Relaxed structures from a DFT study of BuSH adsorbed on bare Cu(111)

They can include metastable forms and reference structures, such as a clean host or a free molecule. Learned potentials proposed many of the starting structures, and made any amorphous part.

A slab (C4Cu64H10S), relaxed in r2SCAN+rVV10 with the first 32 atoms held:
79
Lattice="10.07 0 0 -5.035 8.7209 0 0 0 27" pbc="T T F"
Cu 0 1.454 5
Cu 2.518 1.454 5
Cu 5.035 1.454 5
Cu 7.553 1.454 5
Cu -1.259 3.634 5
Cu 1.259 3.634 5
Cu 3.776 3.634 5
Cu 6.294 3.634 5
Cu -2.518 5.814 5
Cu 0 5.814 5
Cu 2.518 5.814 5
Cu 5.035 5.814 5
Cu -3.776 7.994 5
Cu -1.259 7.994 5
Cu 1.259 7.994 5
Cu 3.776 7.994 5
Cu 1.259 0.727 7.056
Cu 3.776 0.727 7.056
Cu 6.294 0.727 7.056
Cu 8.811 0.727 7.056
Cu 0 2.907 7.056
Cu 2.518 2.907 7.056
Cu 5.035 2.907 7.056
Cu 7.553 2.907 7.056
Cu -1.259 5.087 7.056
Cu 1.259 5.087 7.056
Cu 3.776 5.087 7.056
Cu 6.294 5.087 7.056
Cu -2.518 7.267 7.056
Cu 0 7.267 7.056
Cu 2.518 7.267 7.056
Cu 5.035 7.267 7.056
Cu 2.477 0.019 9.088
Cu 4.999 0.021 9.094
Cu 7.517 0.02 9.094
Cu 10.032 0.019 9.092
Cu 1.22 2.2 9.091
Cu 3.739 2.201 9.096
Cu 6.256 2.202 9.099
Cu 8.774 2.196 9.087
Cu -0.039 4.401 9.123
Cu 2.481 4.383 9.093
Cu 4.998 4.384 9.095
Cu 7.514 4.384 9.09
Cu -1.283 6.554 9.119
Cu 1.205 6.555 9.127
Cu 3.739 6.563 9.093
Cu 6.255 6.564 9.09
Cu -0.051 1.474 11.12
Cu 2.47 1.477 11.126
Cu 4.987 1.486 11.134
Cu 7.503 1.479 11.134
Cu -1.326 3.639 11.093
Cu 1.226 3.646 11.107
Cu 3.736 3.658 11.127
Cu 6.242 3.66 11.133
Cu -2.59 5.837 11.107
Cu 2.493 5.838 11.115
Cu 4.989 5.842 11.135
Cu -3.826 8.021 11.125
Cu -1.313 8.046 11.105
Cu 1.217 8.043 11.118
Cu 3.73 8.021 11.128
Cu -0.05 5.839 11.267
H 1.321 3.575 13.409
H -1.241 3.816 13.613
S -0.158 5.97 13.59
H -1.398 6.481 13.74
H 2.368 1.3 13.823
H -0.125 1.628 13.802
C -0.513 4.301 14.274
C 0.768 3.494 14.361
C 0.49 2.019 14.626
C 1.769 1.203 14.736
H 1.55 0.142 14.872
H 1.426 3.912 15.13
H -0.964 4.446 15.257
H -0.111 1.911 15.536
H 2.385 1.537 15.574

A slab (C4Cu64H10S), relaxed in r2SCAN+rVV10 with the first 32 atoms held:
79
Lattice="10.07 0 0 -5.035 8.7209 0 0 0 27" pbc="T T F"
Cu 0 1.454 5
Cu 2.518 1.454 5
Cu 5.035 1.454 5
Cu 7.553 1.454 5
Cu -1.259 3.634 5
Cu 1.259 3.634 5
Cu 3.776 3.634 5
Cu 6.294 3.634 5
Cu -2.518 5.814 5
Cu 0 5.814 5
Cu 2.518 5.814 5
Cu 5.035 5.814 5
Cu -3.776 7.994 5
Cu -1.259 7.994 5
Cu 1.259 7.994 5
Cu 3.776 7.994 5
Cu 1.259 0.727 7.056
Cu 3.776 0.727 7.056
Cu 6.294 0.727 7.056
Cu 8.811 0.727 7.056
Cu 0 2.907 7.056
Cu 2.518 2.907 7.056
Cu 5.035 2.907 7.056
Cu 7.553 2.907 7.056
Cu -1.259 5.087 7.056
Cu 1.259 5.087 7.056
Cu 3.776 5.087 7.056
Cu 6.294 5.087 7.056
Cu -2.518 7.267 7.056
Cu 0 7.267 7.056
Cu 2.518 7.267 7.056
Cu 5.035 7.267 7.056
Cu 2.477 0.02 9.091
Cu 4.996 0.021 9.093
Cu 7.518 0.022 9.092
Cu 10.034 0.021 9.093
Cu 1.221 2.2 9.091
Cu 3.736 2.203 9.094
Cu 6.256 2.203 9.098
Cu 8.777 2.202 9.093
Cu -0.038 4.398 9.123
Cu 2.481 4.381 9.09
Cu 4.997 4.383 9.097
Cu 7.516 4.383 9.096
Cu -1.281 6.553 9.124
Cu 1.204 6.554 9.123
Cu 3.741 6.564 9.088
Cu 6.256 6.565 9.091
Cu -0.045 1.478 11.125
Cu 2.47 1.479 11.133
Cu 4.983 1.49 11.124
Cu 7.507 1.485 11.126
Cu -1.322 3.646 11.112
Cu 1.232 3.641 11.109
Cu 3.733 3.66 11.133
Cu 6.239 3.663 11.134
Cu -2.591 5.839 11.113
Cu 2.496 5.837 11.103
Cu 4.987 5.843 11.135
Cu -3.826 8.023 11.129
Cu -1.319 8.042 11.113
Cu 1.217 8.043 11.103
Cu 3.736 8.021 11.124
Cu -0.047 5.848 11.267
H 1.033 8.252 13.298
S -0.113 5.591 13.567
H 7.303 1.706 13.695
H 2.188 6.012 13.788
H -1.044 6.474 13.981
H 3.395 8.194 13.974
C 1.3 7.916 14.316
C 1.335 6.403 14.353
C 7.616 1.339 14.681
C 2.639 8.539 14.692
H 8.591 1.779 14.896
H 0.503 8.289 14.971
H 6.898 1.716 15.413
H 1.396 6.023 15.375
H 2.956 8.179 15.677

A slab (C4Cu64H10S), relaxed in r2SCAN+rVV10 with the first 32 atoms held:
79
Lattice="10.07 0 0 -5.035 8.7209 0 0 0 27" pbc="T T F"
Cu 0 1.454 5
Cu 2.518 1.454 5
Cu 5.035 1.454 5
Cu 7.553 1.454 5
Cu -1.259 3.634 5
Cu 1.259 3.634 5
Cu 3.776 3.634 5
Cu 6.294 3.634 5
Cu -2.518 5.814 5
Cu 0 5.814 5
Cu 2.518 5.814 5
Cu 5.035 5.814 5
Cu -3.776 7.994 5
Cu -1.259 7.994 5
Cu 1.259 7.994 5
Cu 3.776 7.994 5
Cu 1.259 0.727 7.056
Cu 3.776 0.727 7.056
Cu 6.294 0.727 7.056
Cu 8.811 0.727 7.056
Cu 0 2.907 7.056
Cu 2.518 2.907 7.056
Cu 5.035 2.907 7.056
Cu 7.553 2.907 7.056
Cu -1.259 5.087 7.056
Cu 1.259 5.087 7.056
Cu 3.776 5.087 7.056
Cu 6.294 5.087 7.056
Cu -2.518 7.267 7.056
Cu 0 7.267 7.056
Cu 2.518 7.267 7.056
Cu 5.035 7.267 7.056
Cu 2.48 0.019 9.093
Cu 4.995 0.019 9.088
Cu 7.517 0.02 9.094
Cu 10.035 0.02 9.094
Cu 1.222 2.197 9.087
Cu 3.738 2.2 9.091
Cu 6.257 2.201 9.096
Cu 8.774 2.202 9.099
Cu -0.038 4.384 9.09
Cu 2.479 4.401 9.123
Cu 4.999 4.383 9.092
Cu 7.516 4.384 9.095
Cu -1.297 6.564 9.09
Cu 1.236 6.554 9.119
Cu 3.723 6.555 9.127
Cu 6.257 6.563 9.093
Cu -0.048 1.479 11.134
Cu 2.468 1.474 11.121
Cu 4.989 1.477 11.126
Cu 7.506 1.486 11.134
Cu 1.193 3.639 11.094
Cu 3.745 3.646 11.107
Cu -1.309 3.659 11.133
Cu 6.255 3.658 11.126
Cu -2.563 5.842 11.135
Cu -0.071 5.837 11.107
Cu 5.013 5.838 11.114
Cu -3.821 8.021 11.128
Cu -1.307 8.021 11.125
Cu 1.205 8.045 11.105
Cu 3.736 8.043 11.117
Cu 2.469 5.839 11.268
H 3.87 3.587 13.403
H 1.31 3.808 13.625
S 2.373 5.971 13.591
H 1.131 6.472 13.745
H 4.946 1.33 13.817
H 2.45 1.626 13.83
C 2.037 4.3 14.281
C 3.327 3.508 14.362
C 3.071 2.032 14.642
C 4.363 1.235 14.741
H 4.161 0.173 14.893
H 3.989 3.94 15.12
H 1.591 4.445 15.267
H 4.987 1.588 15.565
H 2.485 1.923 15.562

A slab (C4Cu64H10S), relaxed in r2SCAN+rVV10 with the first 32 atoms held:
79
Lattice="10.07 0 0 -5.035 8.7209 0 0 0 27" pbc="T T F"
Cu 0 1.454 5
Cu 2.518 1.454 5
Cu 5.035 1.454 5
Cu 7.553 1.454 5
Cu -1.259 3.634 5
Cu 1.259 3.634 5
Cu 3.776 3.634 5
Cu 6.294 3.634 5
Cu -2.518 5.814 5
Cu 0 5.814 5
Cu 2.518 5.814 5
Cu 5.035 5.814 5
Cu -3.776 7.994 5
Cu -1.259 7.994 5
Cu 1.259 7.994 5
Cu 3.776 7.994 5
Cu 1.259 0.727 7.056
Cu 3.776 0.727 7.056
Cu 6.294 0.727 7.056
Cu 8.811 0.727 7.056
Cu 0 2.907 7.056
Cu 2.518 2.907 7.056
Cu 5.035 2.907 7.056
Cu 7.553 2.907 7.056
Cu -1.259 5.087 7.056
Cu 1.259 5.087 7.056
Cu 3.776 5.087 7.056
Cu 6.294 5.087 7.056
Cu -2.518 7.267 7.056
Cu 0 7.267 7.056
Cu 2.518 7.267 7.056
Cu 5.035 7.267 7.056
Cu 2.479 0.018 9.091
Cu 4.998 0.02 9.095
Cu 7.518 0.021 9.092
Cu 10.032 0.02 9.092
Cu 1.22 2.2 9.091
Cu 3.74 2.201 9.095
Cu 6.258 2.202 9.099
Cu 8.774 2.197 9.088
Cu -0.039 4.401 9.121
Cu 2.481 4.383 9.092
Cu 5 4.383 9.095
Cu 7.515 4.383 9.09
Cu -1.282 6.554 9.122
Cu 1.206 6.556 9.122
Cu 3.74 6.564 9.092
Cu 6.256 6.564 9.09
Cu -0.051 1.475 11.122
Cu 2.472 1.476 11.123
Cu 4.99 1.485 11.132
Cu 7.506 1.48 11.136
Cu -1.324 3.642 11.099
Cu 1.227 3.644 11.103
Cu 3.738 3.659 11.122
Cu 6.243 3.658 11.134
Cu -2.592 5.832 11.109
Cu 2.493 5.842 11.112
Cu 4.986 5.842 11.134
Cu -3.827 8.021 11.122
Cu -1.311 8.043 11.112
Cu 1.221 8.043 11.111
Cu 3.731 8.022 11.131
Cu -0.04 5.837 11.264
H 1.447 3.663 13.306
S -0.241 6.017 13.563
H 2.667 1.476 13.72
H -1.079 3.83 13.761
H 0.164 1.666 13.929
H 0.996 6.347 13.986
C 1.003 3.598 14.316
C -0.309 4.353 14.339
C 2.161 1.386 14.689
C 0.832 2.126 14.671
H 2.025 0.321 14.885
H 1.724 4.077 14.99
H 2.834 1.793 15.448
H -0.679 4.492 15.357
H 0.331 2.03 15.641

The free adsorbate (C4H10S), relaxed in r2SCAN+rVV10:
15
C4H10S
C 1.292 -1.824 0.322
C -0.001 -1.024 0.229
C 0.245 0.439 -0.125
C -1.048 1.234 -0.202
S -0.659 2.966 -0.626
H 1.833 -1.803 -0.627
H 1.952 -1.412 1.088
H 1.099 -2.867 0.574
H -0.538 -1.079 1.182
H -0.66 -1.471 -0.522
H 0.907 0.891 0.622
H 0.77 0.501 -1.084
H -1.567 1.208 0.758
H -1.705 0.816 -0.966
H -1.92 3.426 -0.622

A slab (C4Cu64H10S), relaxed in rev-vdW-DF2 with the first 32 atoms held:
79
Lattice="10.204 0 0 -5.102 8.8369 0 0 0 27.3591" pbc="T T F"
Cu 0 1.473 5.066
Cu 2.551 1.473 5.066
Cu 5.102 1.473 5.066
Cu 7.653 1.473 5.066
Cu -1.276 3.682 5.066
Cu 1.276 3.682 5.066
Cu 3.826 3.682 5.066
Cu 6.378 3.682 5.066
Cu -2.551 5.891 5.066
Cu 0 5.891 5.066
Cu 2.551 5.891 5.066
Cu 5.102 5.891 5.066
Cu -3.826 8.1 5.066
Cu -1.276 8.1 5.066
Cu 1.276 8.1 5.066
Cu 3.826 8.1 5.066
Cu 1.276 0.737 7.15
Cu 3.826 0.737 7.15
Cu 6.378 0.737 7.15
Cu 8.928 0.737 7.15
Cu 0 2.946 7.15
Cu 2.551 2.946 7.15
Cu 5.102 2.946 7.15
Cu 7.653 2.946 7.15
Cu -1.276 5.155 7.15
Cu 1.276 5.155 7.15
Cu 3.826 5.155 7.15
Cu 6.378 5.155 7.15
Cu -2.551 7.364 7.15
Cu 0 7.364 7.15
Cu 2.552 7.364 7.15
Cu 5.102 7.364 7.15
Cu 2.517 0.019 9.213
Cu 5.066 0.018 9.205
Cu 7.621 0.019 9.212
Cu 10.173 0.019 9.212
Cu 1.242 2.224 9.206
Cu 3.792 2.228 9.207
Cu 6.345 2.229 9.214
Cu 8.896 2.23 9.218
Cu -0.034 4.44 9.209
Cu 5.071 4.44 9.209
Cu 7.621 4.441 9.214
Cu 2.516 4.459 9.242
Cu 1.257 6.64 9.239
Cu 3.776 6.641 9.246
Cu 6.345 6.65 9.211
Cu -1.31 6.651 9.209
Cu 1.218 3.685 11.244
Cu 3.802 3.692 11.248
Cu -0.039 1.497 11.284
Cu 2.51 1.493 11.272
Cu 5.062 1.495 11.272
Cu 7.613 1.504 11.282
Cu -1.319 3.706 11.283
Cu 6.346 3.705 11.274
Cu -2.589 5.918 11.284
Cu -0.064 5.911 11.255
Cu 5.086 5.913 11.259
Cu -3.864 8.126 11.278
Cu -1.317 8.126 11.276
Cu 3.793 8.148 11.263
Cu 1.228 8.15 11.251
Cu 2.51 5.913 11.418
H 4.047 3.749 13.592
S 2.421 6.082 13.777
H 1.493 3.843 13.854
H 1.132 6.494 13.914
H 5.277 1.56 14.075
H 2.764 1.717 14.197
C 2.196 4.395 14.499
C 3.54 3.69 14.58
C 4.745 1.506 15.041
C 3.396 2.215 14.956
H 4.622 0.442 15.292
H 4.201 4.21 15.294
H 1.748 4.529 15.495
H 5.393 1.965 15.804
H 2.858 2.126 15.917

A slab (C4Cu64H10S), relaxed in vdW-DF2 with the first 32 atoms held:
79
Lattice="10.6168 0 0 -5.3084 9.1944 0 0 0 28.4661" pbc="T T F"
Cu 0 1.533 5.271
Cu 2.655 1.533 5.271
Cu 5.308 1.533 5.271
Cu 7.963 1.533 5.271
Cu -1.327 3.831 5.271
Cu 1.327 3.831 5.271
Cu 3.981 3.831 5.271
Cu 6.636 3.831 5.271
Cu -2.655 6.13 5.271
Cu 0 6.13 5.271
Cu 2.655 6.13 5.271
Cu 5.308 6.13 5.271
Cu -3.981 8.428 5.271
Cu -1.327 8.428 5.271
Cu 1.327 8.428 5.271
Cu 3.981 8.428 5.271
Cu 1.327 0.766 7.439
Cu 3.981 0.766 7.439
Cu 6.636 0.766 7.439
Cu 9.289 0.766 7.439
Cu 0 3.065 7.439
Cu 2.655 3.065 7.439
Cu 5.308 3.065 7.439
Cu 7.963 3.065 7.439
Cu -1.327 5.363 7.439
Cu 1.327 5.363 7.439
Cu 3.981 5.363 7.439
Cu 6.636 5.363 7.439
Cu -2.655 7.662 7.439
Cu 0 7.662 7.439
Cu 2.655 7.662 7.439
Cu 5.308 7.662 7.439
Cu 2.629 0.012 9.584
Cu 5.28 0.012 9.575
Cu 7.939 0.014 9.582
Cu 10.595 0.012 9.581
Cu 1.303 2.307 9.573
Cu 3.956 2.31 9.574
Cu 6.612 2.313 9.585
Cu 9.265 2.313 9.588
Cu -0.026 4.613 9.577
Cu 2.628 4.636 9.619
Cu 5.287 4.613 9.576
Cu 7.939 4.613 9.585
Cu -1.353 6.914 9.578
Cu 1.32 6.901 9.619
Cu 3.937 6.901 9.626
Cu 6.612 6.913 9.579
Cu -0.024 1.546 11.745
Cu 2.628 1.542 11.732
Cu 5.283 1.545 11.738
Cu 7.936 1.553 11.748
Cu -1.357 3.844 11.747
Cu 1.282 3.822 11.7
Cu 3.975 3.827 11.699
Cu 6.618 3.843 11.74
Cu -2.678 6.146 11.748
Cu -0.054 6.139 11.713
Cu 5.312 6.141 11.717
Cu -4.003 8.444 11.743
Cu -1.353 8.444 11.741
Cu 1.293 8.471 11.714
Cu 3.964 8.468 11.723
Cu 2.629 6.141 11.911
H 4.071 3.8 14.338
H 1.522 4.082 14.493
S 2.594 6.275 14.513
H 1.344 6.773 14.639
H 5.124 1.485 14.801
H 2.625 1.834 14.856
C 2.226 4.558 15.178
C 3.527 3.753 15.291
C 3.264 2.27 15.634
C 4.566 1.454 15.742
H 4.353 0.406 15.968
H 4.179 4.205 16.047
H 1.75 4.687 16.151
H 5.214 1.847 16.531
H 2.704 2.204 16.574
